Relaxed structures from a DFT study of these cases:
- tricarbonyl(1,3-cyclohexadiene)ruthenium adsorbed on a full inhibitor layer of pyridine (bound by pyridine → C5H4N* + ½ H2; 4.5 per nm²) on bare TiN(100)
- the reaction Ru(chd)(CO)3 → Ru(chd)(CO)2* + CO* (Ru(chd)(CO)3 = tricarbonyl(1,3-cyclohexadiene)ruthenium) at a full inhibitor layer of pyridine (bound by pyridine → C5H4N* + ½ H2; 4.5 per nm²) on bare TiN(100)
- the reaction Ru(chd)(CO)3 → C9H7O3Ru* + H* (by C-H scission, on the surface's metal atoms; Ru(chd)(CO)3 = tricarbonyl(1,3-cyclohexadiene)ruthenium) at a full inhibitor layer of pyridine (bound by pyridine → C5H4N* + ½ H2; 4.5 per nm²) on bare TiN(100)
- the reaction [C5H4N]* + Ru(chd)(CO)3 → [C5H4N]Ru(chd)(CO)2* + CO (Ru(chd)(CO)3 = tricarbonyl(1,3-cyclohexadiene)ruthenium) at a full inhibitor layer of pyridine (bound by pyridine → C5H4N* + ½ H2; 4.5 per nm²) on bare TiN(100)
- tricarbonyl(1,3-cyclohexadiene)ruthenium adsorbed on a full inhibitor layer of pyridine (bound by pyridine → C5H4N* + ½ H2; 4.5 per nm²), less one molecule per cell, on bare TiN(100)
- the reaction Ru(chd)(CO)3 → Ru(chd)(CO)2* + CO* (Ru(chd)(CO)3 = tricarbonyl(1,3-cyclohexadiene)ruthenium) at a full inhibitor layer of pyridine (bound by pyridine → C5H4N* + ½ H2; 4.5 per nm²), less one molecule per cell, on bare TiN(100)
- the reaction [C5H4N]* + Ru(chd)(CO)3 → [C5H4N]Ru(chd)(CO)2* + CO (Ru(chd)(CO)3 = tricarbonyl(1,3-cyclohexadiene)ruthenium) at a full inhibitor layer of pyridine (bound by pyridine → C5H4N* + ½ H2; 4.5 per nm²), less one molecule per cell, on bare TiN(100)

They can include metastable forms and reference structures, such as a clean host or a free molecule. Learned potentials proposed many of the starting structures, and made any amorphous part.

A slab (C49H40N88O3RuTi80), relaxed in r2SCAN+rVV10 with the first 80 atoms held:
261
Lattice="13.3585 0 0 0 13.3585 0 0 0 30" pbc="T T F"
N 0 0 6
N 6.679 0 6
Ti 4.676 0.668 6
Ti 11.355 0.668 6
N 2.672 1.336 6
N 9.351 1.336 6
Ti 0.668 2.004 6
Ti 7.347 2.004 6
N 5.343 2.672 6
N 12.023 2.672 6
Ti 3.34 3.34 6
Ti 10.019 3.34 6
N 1.336 4.008 6
N 8.015 4.008 6
Ti 6.011 4.676 6
Ti 12.691 4.676 6
N 4.008 5.343 6
N 10.687 5.343 6
Ti 2.004 6.011 6
Ti 8.683 6.011 6
N 0 6.679 6
N 6.679 6.679 6
Ti 4.676 7.347 6
Ti 11.355 7.347 6
N 2.672 8.015 6
N 9.351 8.015 6
Ti 0.668 8.683 6
Ti 7.347 8.683 6
N 5.343 9.351 6
N 12.023 9.351 6
Ti 3.34 10.019 6
Ti 10.019 10.019 6
N 1.336 10.687 6
N 8.015 10.687 6
Ti 6.011 11.355 6
Ti 12.691 11.355 6
N 4.008 12.023 6
N 10.687 12.023 6
Ti 2.004 12.691 6
Ti 8.683 12.691 6
Ti 0 0 8.112
Ti 6.679 0 8.112
N 4.676 0.668 8.112
N 11.355 0.668 8.112
Ti 2.672 1.336 8.112
Ti 9.351 1.336 8.112
N 0.668 2.004 8.112
N 7.347 2.004 8.112
Ti 5.343 2.672 8.112
Ti 12.023 2.672 8.112
N 3.34 3.34 8.112
N 10.019 3.34 8.112
Ti 1.336 4.008 8.112
Ti 8.015 4.008 8.112
N 6.011 4.676 8.112
N 12.691 4.676 8.112
Ti 4.008 5.343 8.112
Ti 10.687 5.343 8.112
N 2.004 6.011 8.112
N 8.683 6.011 8.112
Ti 0 6.679 8.112
Ti 6.679 6.679 8.112
N 4.676 7.347 8.112
N 11.355 7.347 8.112
Ti 2.672 8.015 8.112
Ti 9.351 8.015 8.112
N 0.668 8.683 8.112
N 7.347 8.683 8.112
Ti 5.343 9.351 8.112
Ti 12.023 9.351 8.112
N 3.34 10.019 8.112
N 10.019 10.019 8.112
Ti 1.336 10.687 8.112
Ti 8.015 10.687 8.112
N 6.011 11.355 8.112
N 12.691 11.355 8.112
Ti 4.008 12.023 8.112
Ti 10.687 12.023 8.112
N 2.004 12.691 8.112
N 8.683 12.691 8.112
Ti 4.675 0.654 10.228
Ti 11.357 0.678 10.249
Ti 0.661 1.985 10.247
Ti 7.347 1.998 10.244
N 5.344 2.667 10.228
Ti 3.33 3.299 10.232
N 1.337 3.993 10.23
Ti 6.042 4.671 10.209
Ti 12.697 4.67 10.241
N 4.006 5.332 10.233
N 10.69 5.351 10.249
Ti 1.974 6.01 10.21
Ti 8.68 6.032 10.241
N 6.68 6.678 10.227
N 13.354 6.68 10.248
Ti 4.682 7.348 10.216
N 2.674 8.011 10.231
Ti 0.67 8.682 10.223
Ti 7.363 8.683 10.229
N 5.341 9.36 10.246
Ti 3.312 10.025 10.226
Ti 10.009 10.041 10.241
N 1.326 10.686 10.245
Ti 6.027 11.38 10.247
Ti 12.684 11.357 10.237
N 4.004 12.017 10.24
Ti 1.99 12.695 10.246
N 6.682 0.007 10.269
N 2.67 1.319 10.261
N 9.353 1.342 10.278
N 12.027 2.678 10.27
Ti 10.028 3.355 10.272
N 8.029 4.013 10.259
Ti 11.362 7.353 10.262
N 9.358 8.027 10.259
N 12.017 9.352 10.252
N 8.011 10.691 10.26
N 10.68 12.035 10.253
Ti 8.676 12.687 10.255
N 13.349 13.356 10.26
N 4.669 0.663 12.222
Ti 4.005 5.344 12.206
N 0.678 8.667 12.211
Ti 5.337 9.34 12.23
N 12.674 11.358 12.232
N 11.339 0.717 12.294
Ti 9.365 1.355 12.325
N 0.696 1.948 12.3
N 7.382 2.045 12.288
Ti 5.326 2.702 12.317
Ti 1.376 3.978 12.321
N 5.981 4.653 12.258
N 12.706 4.716 12.289
Ti 10.699 5.367 12.299
N 2.035 5.964 12.256
N 8.705 6.047 12.295
Ti 2.689 8.013 12.327
N 7.299 8.658 12.261
N 10.037 10.039 12.328
Ti 4.005 11.979 12.337
N 1.961 12.653 12.308
N 3.346 3.33 12.407
N 10.032 3.355 12.422
Ti 8.021 4.04 12.375
Ti 0.047 6.683 12.43
Ti 6.652 6.669 12.379
N 4.671 7.339 12.381
N 11.366 7.365 12.422
Ti 9.33 8.043 12.373
Ti 12.018 9.337 12.37
N 3.335 10.009 12.399
Ti 1.315 10.678 12.43
Ti 7.986 10.703 12.431
N 6.004 11.356 12.418
Ti 10.673 12.013 12.44
N 8.664 12.704 12.424
Ti 13.312 13.357 12.418
Ti 6.66 0.052 12.467
Ti 2.692 1.266 12.464
Ti 12.054 2.709 12.461
N 5.609 2.202 14.353
N 0.856 3.66 14.357
C 6.882 5.925 14.416
N 2.174 7.597 14.371
N 12.7 9.593 14.391
C 0.538 10.25 14.448
N 3.75 12.502 14.385
C 3.143 0.363 14.537
C 6.221 0.983 14.482
C 12.957 3.126 14.504
N 7.645 4.783 14.465
C 0.938 7.01 14.481
N 8.857 8.674 14.457
C 8.148 9.849 14.457
C 11.379 12.369 14.462
N 12.569 13.064 14.453
O 10.763 5.285 14.553
O 9.368 1.349 14.894
H 2.627 4.362 15.138
H 4.8 3.909 15.175
H 3.918 8.283 15.217
H 4.641 10.82 15.174
H 11.155 8.636 15.337
C 5.254 2.948 15.399
C 1.656 3.941 15.384
C 2.97 7.794 15.424
C 4.149 11.757 15.421
H 0.704 0.639 15.509
H 9.591 7.069 15.51
C 12.083 9.164 15.493
C 13.143 0.085 15.603
H 8.621 3.379 15.614
C 8.008 4.27 15.644
C 6.388 6.44 15.615
H 5.77 7.329 15.584
C 9.049 7.998 15.591
C 10.808 5.175 15.687
C 7.558 10.24 15.664
C 1.064 10.49 15.719
H 6.933 11.124 15.671
H 9.97 11.363 15.718
C 10.858 11.984 15.698
C 6.473 0.567 15.786
C 12.531 2.95 15.824
C 0.539 6.664 15.774
H 1.993 11.03 15.806
C 2.939 0.772 15.86
H 12.926 6.208 15.927
H 6.969 12.979 15.931
C 9.463 1.052 16.015
H 2.484 1.735 16.045
H 11.549 2.533 16.012
C 5.48 2.545 16.7
C 1.273 3.73 16.694
C 2.614 7.42 16.706
C 3.937 12.134 16.733
C 6.737 5.89 16.842
C 8.568 8.411 16.819
C 12.585 9.368 16.761
C 7.761 9.535 16.846
C 12.643 13.117 16.845
C 6.116 1.33 16.891
C 13.353 3.249 16.909
C 7.605 4.81 16.856
C 1.359 6.854 16.878
C 0.425 10.059 16.871
C 11.472 12.341 16.918
C 3.301 13.348 16.948
H 5.18 3.176 17.526
H 1.947 3.967 17.507
H 3.29 7.59 17.535
H 4.27 11.5 17.546
H 12.048 8.991 17.623
H 13.189 0.056 17.73
H 8.767 7.817 17.702
Ru 9.728 0.432 17.786
H 7.937 4.357 17.78
H 6.367 6.317 17.768
H 7.3 9.86 17.768
H 0.864 10.259 17.845
H 11.224 11.799 17.828
H 6.316 0.969 17.893
H 13.007 3.105 17.92
H 1.019 6.56 17.866
C 8.283 12.599 17.869
H 3.117 0.343 17.959
H 11.087 3.007 18.12
O 7.327 12.078 18.27
C 10.833 2.144 18.724
H 8.725 2.834 18.907
C 9.467 2.078 19.13
H 12.873 1.669 19.26
C 11.882 1.672 19.717
C 9.111 0.892 19.827
H 12.214 12.882 19.796
C 10.12 13.262 19.951
H 8.079 0.698 20.097
C 11.552 0.27 20.246
H 9.798 12.286 20.304
H 11.934 2.384 20.551
H 11.734 0.215 21.327

A slab (C49H40N88O3RuTi80), relaxed in r2SCAN+rVV10 with the first 80 atoms held:
261
Lattice="13.3585 0 0 0 13.3585 0 0 0 30" pbc="T T F"
N 0 0 6
N 6.679 0 6
Ti 4.676 0.668 6
Ti 11.355 0.668 6
N 2.672 1.336 6
N 9.351 1.336 6
Ti 0.668 2.004 6
Ti 7.347 2.004 6
N 5.343 2.672 6
N 12.023 2.672 6
Ti 3.34 3.34 6
Ti 10.019 3.34 6
N 1.336 4.008 6
N 8.015 4.008 6
Ti 6.011 4.676 6
Ti 12.691 4.676 6
N 4.008 5.343 6
N 10.687 5.343 6
Ti 2.004 6.011 6
Ti 8.683 6.011 6
N 0 6.679 6
N 6.679 6.679 6
Ti 4.676 7.347 6
Ti 11.355 7.347 6
N 2.672 8.015 6
N 9.351 8.015 6
Ti 0.668 8.683 6
Ti 7.347 8.683 6
N 5.343 9.351 6
N 12.023 9.351 6
Ti 3.34 10.019 6
Ti 10.019 10.019 6
N 1.336 10.687 6
N 8.015 10.687 6
Ti 6.011 11.355 6
Ti 12.691 11.355 6
N 4.008 12.023 6
N 10.687 12.023 6
Ti 2.004 12.691 6
Ti 8.683 12.691 6
Ti 0 0 8.112
Ti 6.679 0 8.112
N 4.676 0.668 8.112
N 11.355 0.668 8.112
Ti 2.672 1.336 8.112
Ti 9.351 1.336 8.112
N 0.668 2.004 8.112
N 7.347 2.004 8.112
Ti 5.343 2.672 8.112
Ti 12.023 2.672 8.112
N 3.34 3.34 8.112
N 10.019 3.34 8.112
Ti 1.336 4.008 8.112
Ti 8.015 4.008 8.112
N 6.011 4.676 8.112
N 12.691 4.676 8.112
Ti 4.008 5.343 8.112
Ti 10.687 5.343 8.112
N 2.004 6.011 8.112
N 8.683 6.011 8.112
Ti 0 6.679 8.112
Ti 6.679 6.679 8.112
N 4.676 7.347 8.112
N 11.355 7.347 8.112
Ti 2.672 8.015 8.112
Ti 9.351 8.015 8.112
N 0.668 8.683 8.112
N 7.347 8.683 8.112
Ti 5.343 9.351 8.112
Ti 12.023 9.351 8.112
N 3.34 10.019 8.112
N 10.019 10.019 8.112
Ti 1.336 10.687 8.112
Ti 8.015 10.687 8.112
N 6.011 11.355 8.112
N 12.691 11.355 8.112
Ti 4.008 12.023 8.112
Ti 10.687 12.023 8.112
N 2.004 12.691 8.112
N 8.683 12.691 8.112
Ti 4.676 0.655 10.236
Ti 11.369 0.675 10.222
Ti 7.329 2.003 10.228
N 5.336 2.666 10.241
N 12.027 2.68 10.247
Ti 10.021 3.354 10.233
N 8.023 4.015 10.247
Ti 6.033 4.667 10.219
Ti 12.712 4.669 10.229
N 4.002 5.328 10.246
Ti 1.975 6.005 10.224
Ti 8.662 6.038 10.225
N 6.674 6.677 10.236
N 13.355 6.682 10.244
Ti 4.681 7.341 10.226
Ti 11.367 7.372 10.248
N 2.674 8.008 10.244
Ti 0.674 8.68 10.231
Ti 7.363 8.686 10.236
Ti 3.315 10.022 10.23
Ti 10.011 10.04 10.244
N 1.33 10.687 10.243
Ti 12.686 11.348 10.239
Ti 6.027 11.375 10.248
N 4.007 12.016 10.244
N 10.683 12.033 10.248
Ti 1.995 12.698 10.247
Ti 8.672 12.674 10.24
N 6.682 0.003 10.261
N 2.672 1.321 10.267
N 9.349 1.338 10.251
Ti 0.668 1.994 10.251
Ti 3.327 3.299 10.251
N 1.339 3.992 10.255
N 10.69 5.358 10.252
N 9.358 8.029 10.254
N 5.341 9.356 10.253
N 12.02 9.356 10.258
N 8.012 10.686 10.263
N 13.355 13.355 10.253
N 4.686 0.661 12.234
Ti 9.355 1.355 12.239
Ti 3.998 5.33 12.227
Ti 10.695 5.369 12.239
N 0.675 8.672 12.22
Ti 5.336 9.34 12.239
N 12.675 11.367 12.235
N 11.331 0.726 12.261
N 0.686 1.954 12.31
N 7.389 2.045 12.265
Ti 5.337 2.675 12.348
N 5.981 4.644 12.272
N 12.687 4.722 12.28
N 2.027 5.958 12.264
N 8.715 6.044 12.279
Ti 2.684 8.005 12.349
N 7.302 8.654 12.273
N 10.045 10.044 12.325
Ti 4.014 11.989 12.345
N 1.967 12.658 12.315
Ti 13.32 0.005 12.384
Ti 12.003 2.709 12.413
N 3.338 3.323 12.445
N 10.023 3.363 12.421
Ti 1.343 3.964 12.376
Ti 8.035 4.036 12.357
Ti 0.022 6.686 12.425
Ti 6.653 6.662 12.392
N 4.67 7.33 12.399
N 11.36 7.354 12.434
Ti 9.343 8.032 12.37
Ti 12.024 9.362 12.385
N 3.338 10.008 12.407
Ti 1.334 10.682 12.422
Ti 7.997 10.684 12.445
N 6.013 11.349 12.421
Ti 10.665 12.039 12.423
N 8.676 12.709 12.419
Ti 6.692 0.031 12.451
Ti 2.694 1.276 12.475
N 5.722 2.117 14.395
N 0.651 3.614 14.442
N 7.746 4.777 14.44
C 6.955 5.9 14.428
N 2.124 7.55 14.395
N 8.915 8.635 14.441
N 12.723 9.688 14.415
C 0.595 10.282 14.444
N 3.798 12.553 14.391
N 12.573 13.113 14.419
C 3.183 0.41 14.535
C 6.456 0.959 14.484
C 12.723 3.124 14.451
C 0.871 6.993 14.456
C 8.234 9.829 14.481
C 11.339 12.511 14.453
H 4.774 10.921 15.189
H 4.825 3.746 15.286
H 3.862 8.141 15.328
H 0.79 0.607 15.426
H 9.698 6.999 15.431
H 11.132 8.877 15.422
C 4.274 11.856 15.43
C 13.198 0.106 15.543
C 5.416 2.851 15.466
H 8.857 3.411 15.522
H 2.328 4.206 15.484
C 2.888 7.686 15.482
C 12.103 9.33 15.54
C 1.317 3.816 15.58
C 8.213 4.283 15.591
C 9.173 7.944 15.556
C 6.968 0.642 15.749
H 11.098 2.545 15.723
C 12.114 2.923 15.691
C 6.52 6.405 15.654
C 0.4 6.628 15.719
H 5.874 7.277 15.661
C 7.762 10.253 15.729
C 1.178 10.491 15.695
H 2.148 10.964 15.749
C 10.771 12.255 15.703
H 12.765 6.198 15.802
H 7.172 11.161 15.786
H 9.815 11.746 15.754
C 3.051 0.87 15.851
H 7.614 13.136 15.855
H 2.586 1.832 16.024
C 5.84 2.514 16.736
C 2.467 7.288 16.739
C 4.146 12.287 16.735
C 0.767 3.558 16.826
C 7.866 4.815 16.825
C 8.797 8.385 16.813
C 12.654 9.511 16.792
C 12.704 13.171 16.798
C 3.506 0.144 16.943
C 6.661 1.405 16.87
C 12.809 3.122 16.88
C 6.962 5.865 16.855
C 1.186 6.765 16.856
C 8.05 9.551 16.896
C 0.548 10.103 16.868
C 11.471 12.531 16.878
H 4.552 11.7 17.549
H 5.566 3.13 17.583
H 3.119 7.41 17.595
H 13.289 0.062 17.67
H 1.355 3.723 17.721
H 8.263 4.374 17.727
H 9.041 7.796 17.686
H 12.107 9.18 17.668
H 7.05 1.136 17.844
H 12.336 2.919 17.834
O 10.981 6.01 17.815
H 6.634 6.282 17.802
H 0.807 6.46 17.826
H 1.033 10.264 17.828
H 11.182 11.954 17.802
H 3.392 0.539 17.948
H 7.689 9.906 17.853
O 9.75 2.592 18.074
C 9.946 1.5 18.393
C 11.442 5.485 18.698
O 7.44 12.156 18.716
C 8.535 12.524 18.729
Ru 10.287 13.131 19.052
H 0.396 12.474 19.444
H 12.524 10.535 19.504
H 12.621 1.27 19.968
C 12.139 0.321 20.19
H 10.173 10.514 20.347
C 13.066 12.487 20.293
C 12.283 11.166 20.363
C 10.79 11.406 20.4
C 10.971 0.377 21.001
C 10.251 12.51 21.119
H 0.337 12.603 21.183
H 12.579 10.593 21.251
H 10.583 1.294 21.428
H 9.298 12.472 21.631

A slab (C40H32N88Ti80), relaxed in r2SCAN+rVV10 with the first 80 atoms held:
240
Lattice="13.3585 0 0 0 13.3585 0 0 0 25" pbc="T T F"
N 0 0 6
N 6.679 0 6
Ti 4.676 0.668 6
Ti 11.355 0.668 6
N 2.672 1.336 6
N 9.351 1.336 6
Ti 0.668 2.004 6
Ti 7.347 2.004 6
N 5.343 2.672 6
N 12.023 2.672 6
Ti 3.34 3.34 6
Ti 10.019 3.34 6
N 1.336 4.008 6
N 8.015 4.008 6
Ti 6.011 4.676 6
Ti 12.691 4.676 6
N 4.008 5.343 6
N 10.687 5.343 6
Ti 2.004 6.011 6
Ti 8.683 6.011 6
N 0 6.679 6
N 6.679 6.679 6
Ti 4.676 7.347 6
Ti 11.355 7.347 6
N 2.672 8.015 6
N 9.351 8.015 6
Ti 0.668 8.683 6
Ti 7.347 8.683 6
N 5.343 9.351 6
N 12.023 9.351 6
Ti 3.34 10.019 6
Ti 10.019 10.019 6
N 1.336 10.687 6
N 8.015 10.687 6
Ti 6.011 11.355 6
Ti 12.691 11.355 6
N 4.008 12.023 6
N 10.687 12.023 6
Ti 2.004 12.691 6
Ti 8.683 12.691 6
Ti 0 0 8.112
Ti 6.679 0 8.112
N 4.676 0.668 8.112
N 11.355 0.668 8.112
Ti 2.672 1.336 8.112
Ti 9.351 1.336 8.112
N 0.668 2.004 8.112
N 7.347 2.004 8.112
Ti 5.343 2.672 8.112
Ti 12.023 2.672 8.112
N 3.34 3.34 8.112
N 10.019 3.34 8.112
Ti 1.336 4.008 8.112
Ti 8.015 4.008 8.112
N 6.011 4.676 8.112
N 12.691 4.676 8.112
Ti 4.008 5.343 8.112
Ti 10.687 5.343 8.112
N 2.004 6.011 8.112
N 8.683 6.011 8.112
Ti 0 6.679 8.112
Ti 6.679 6.679 8.112
N 4.676 7.347 8.112
N 11.355 7.347 8.112
Ti 2.672 8.015 8.112
Ti 9.351 8.015 8.112
N 0.668 8.683 8.112
N 7.347 8.683 8.112
Ti 5.343 9.351 8.112
Ti 12.023 9.351 8.112
N 3.34 10.019 8.112
N 10.019 10.019 8.112
Ti 1.336 10.687 8.112
Ti 8.015 10.687 8.112
N 6.011 11.355 8.112
N 12.691 11.355 8.112
Ti 4.008 12.023 8.112
Ti 10.687 12.023 8.112
N 2.004 12.691 8.112
N 8.683 12.691 8.112
Ti 4.675 0.655 10.237
Ti 11.373 0.675 10.222
N 9.35 1.338 10.249
Ti 7.328 2.002 10.227
N 5.336 2.666 10.245
N 12.028 2.681 10.246
Ti 10.023 3.353 10.23
N 8.023 4.014 10.241
Ti 6.032 4.667 10.221
Ti 12.713 4.67 10.228
N 4.003 5.329 10.248
Ti 1.976 6.006 10.225
Ti 8.66 6.039 10.226
N 6.674 6.676 10.241
N 13.355 6.683 10.242
Ti 4.683 7.34 10.229
Ti 11.367 7.373 10.248
N 2.675 8.007 10.245
Ti 0.673 8.679 10.23
Ti 7.361 8.683 10.239
Ti 3.316 10.021 10.23
Ti 10.01 10.037 10.242
N 1.331 10.686 10.241
Ti 12.687 11.348 10.236
Ti 6.025 11.373 10.249
N 4.006 12.017 10.247
N 10.683 12.033 10.242
Ti 8.671 12.672 10.236
N 6.681 0.002 10.258
N 2.671 1.322 10.266
Ti 0.667 1.995 10.252
Ti 3.328 3.3 10.252
N 1.34 3.994 10.254
N 10.689 5.358 10.251
N 9.358 8.028 10.254
N 5.341 9.355 10.255
N 12.02 9.357 10.259
N 8.011 10.684 10.263
Ti 1.994 12.699 10.25
N 13.356 13.356 10.26
N 4.687 0.663 12.234
Ti 9.358 1.354 12.234
Ti 3.998 5.329 12.23
Ti 10.695 5.368 12.236
N 0.673 8.676 12.22
Ti 5.334 9.34 12.243
N 12.675 11.373 12.229
N 11.338 0.73 12.26
N 0.683 1.957 12.317
N 7.389 2.042 12.265
Ti 8.033 4.029 12.346
N 5.982 4.643 12.275
N 12.685 4.726 12.272
N 2.024 5.961 12.27
N 8.715 6.041 12.279
N 7.303 8.651 12.276
N 10.045 10.043 12.325
N 1.965 12.655 12.313
Ti 6.693 0.027 12.442
Ti 5.338 2.671 12.356
Ti 12.008 2.707 12.413
N 3.337 3.325 12.446
N 10.024 3.361 12.416
Ti 1.343 3.971 12.375
Ti 0.018 6.693 12.422
Ti 6.655 6.655 12.406
N 4.671 7.328 12.404
N 11.359 7.355 12.434
Ti 2.685 7.998 12.35
Ti 9.344 8.032 12.37
Ti 12.025 9.367 12.387
N 3.339 10.007 12.41
Ti 1.345 10.673 12.413
Ti 7.996 10.68 12.443
N 6.012 11.348 12.425
Ti 4.014 11.996 12.351
Ti 10.662 12.036 12.402
N 8.677 12.707 12.412
Ti 13.321 13.353 12.396
Ti 2.684 1.286 12.467
N 5.737 2.094 14.415
N 0.641 3.669 14.444
N 7.766 4.735 14.417
N 2.108 7.568 14.399
N 8.922 8.632 14.446
N 12.701 9.776 14.416
C 0.597 10.315 14.431
N 3.782 12.592 14.396
C 11.253 12.572 14.425
C 3.14 0.439 14.512
C 6.463 0.929 14.474
C 12.713 3.182 14.451
C 6.988 5.869 14.451
C 0.837 7.054 14.454
C 8.232 9.821 14.48
N 12.513 13.103 14.476
H 4.769 10.992 15.244
H 3.839 8.16 15.347
H 8.884 3.318 15.41
H 4.861 3.702 15.363
H 9.734 7.017 15.445
H 11.013 9.226 15.444
C 5.448 2.799 15.511
C 8.265 4.201 15.534
H 2.29 4.336 15.489
C 2.841 7.756 15.5
C 12.016 9.605 15.548
C 4.247 11.922 15.456
C 13.028 0.147 15.639
H 0.676 0.542 15.605
C 1.277 3.952 15.583
C 9.201 7.958 15.567
H 9.508 12.105 15.562
C 10.504 12.527 15.602
C 6.978 0.574 15.726
H 11.052 2.701 15.714
C 12.069 3.08 15.685
C 6.61 6.346 15.709
C 0.306 6.812 15.723
C 7.768 10.251 15.729
C 1.161 10.61 15.671
H 2.156 11.026 15.707
C 2.957 0.915 15.816
H 12.652 6.427 15.804
H 5.97 7.221 15.767
H 7.159 11.147 15.777
H 7.614 13.06 15.798
H 2.465 1.87 15.96
C 12.328 0.088 16.833
C 5.881 2.427 16.771
C 0.687 3.798 16.828
C 7.983 4.71 16.793
C 2.361 7.476 16.766
C 8.848 8.417 16.824
C 12.535 9.904 16.793
C 4.071 12.369 16.752
C 11.028 12.967 16.811
C 3.398 0.213 16.929
C 6.692 1.305 16.872
C 12.723 3.382 16.875
C 7.098 5.776 16.88
C 1.053 7.019 16.875
C 8.093 9.58 16.903
C 0.468 10.405 16.854
H 5.617 3.027 17.632
H 2.986 7.64 17.636
H 4.457 11.794 17.585
H 12.801 0.434 17.744
H 1.247 4.04 17.722
H 8.409 4.243 17.672
H 9.123 7.848 17.703
H 11.928 9.75 17.677
H 10.437 12.922 17.72
H 7.092 0.999 17.834
H 12.214 3.272 17.828
H 6.816 6.178 17.847
H 0.926 10.651 17.808
H 3.24 0.613 17.926
H 0.622 6.816 17.85
H 7.759 9.955 17.866
